Relaxed crystal structures

Y2CF2 (P-3m1), relaxed in HSE06:
{"group": "P-3m1", "cell": {"a": 3.653, "c": 6.361}, "sites": [["Y", "2d", "1/3", "2/3", 0.2118], ["F", "2d", "1/3", "2/3", 0.6152], ["C", "1a", 0, 0, 0]]}

YScO2Te (Cmcm), relaxed in HSE06:
{"group": "Cmcm", "cell": {"a": 5.407, "b": 12.156, "c": 5.391}, "sites": [["Sc", "4c", 0, 0.0723, 0.25], ["Y", "4c", 0, 0.4057, 0.25], ["Te", "4c", 0, 0.7478, 0.25], ["O", "8e", 0.241, 0, 0]]}

Y2CI2 (P-3m1), relaxed in HSE06:
{"group": "P-3m1", "cell": {"a": 3.86, "c": 11.239}, "sites": [["Y", "2d", "1/3", "2/3", 0.1161], ["I", "2d", "1/3", "2/3", 0.6921], ["C", "1a", 0, 0, 0]]}

YScO2Te (I4mm), relaxed in HSE06:
{"group": "I4mm", "cell": {"a": 3.81, "c": 12.129}, "sites": [["Te", "2a", 0, 0, 0], ["Y", "2a", 0, 0, 0.6609], ["Sc", "2a", 0, 0, 0.3286], ["O", "4b", 0, 0.5, 0.2571]]}

YScO2Te (Cmmm), relaxed in HSE06:
{"group": "Cmmm", "cell": {"a": 5.379, "b": 12.195, "c": 5.406}, "sites": [["Sc", "4i", 0, 0.1755, 0], ["Y", "4j", 0, 0.3418, 0.5], ["O", "8m", 0.25, 0.25, 0.2407], ["Te", "2b", 0.5, 0, 0], ["Te", "2d", 0, 0, 0.5]]}

Y2PoO2 (I4/mmm), relaxed in HSE06:
{"group": "I4/mmm", "cell": {"a": 3.955, "c": 12.622}, "sites": [["Y", "4e", 0, 0, 0.3336], ["O", "4d", 0, 0.5, 0.25], ["Po", "2a", 0, 0, 0]]}

Y2PoO2 (C2/c), relaxed in HSE06:
{"group": "C2/c", "cell": {"a": 13.31, "b": 3.99, "c": 7.86, "beta": 107.07}, "sites": [["Y", "8f", 0.1673, 0.0017, 0.084], ["Po", "4e", 0, 0.5727, 0.25], ["O", "8f", 0.2513, 0.0033, 0.3757]]}

Y2Te3 (C2/m), relaxed in HSE06:
{"group": "C2/m", "cell": {"a": 7.542, "b": 13.052, "c": 7.548, "beta": 109.47}, "sites": [["Y", "2b", 0, 0.5, 0], ["Y", "2c", 0, 0, 0.5], ["Y", "4h", 0, 0.666, 0.5], ["Te", "4i", 0.2518, 0, 0.248], ["Te", "8j", 0.2492, 0.3345, 0.2513]]}
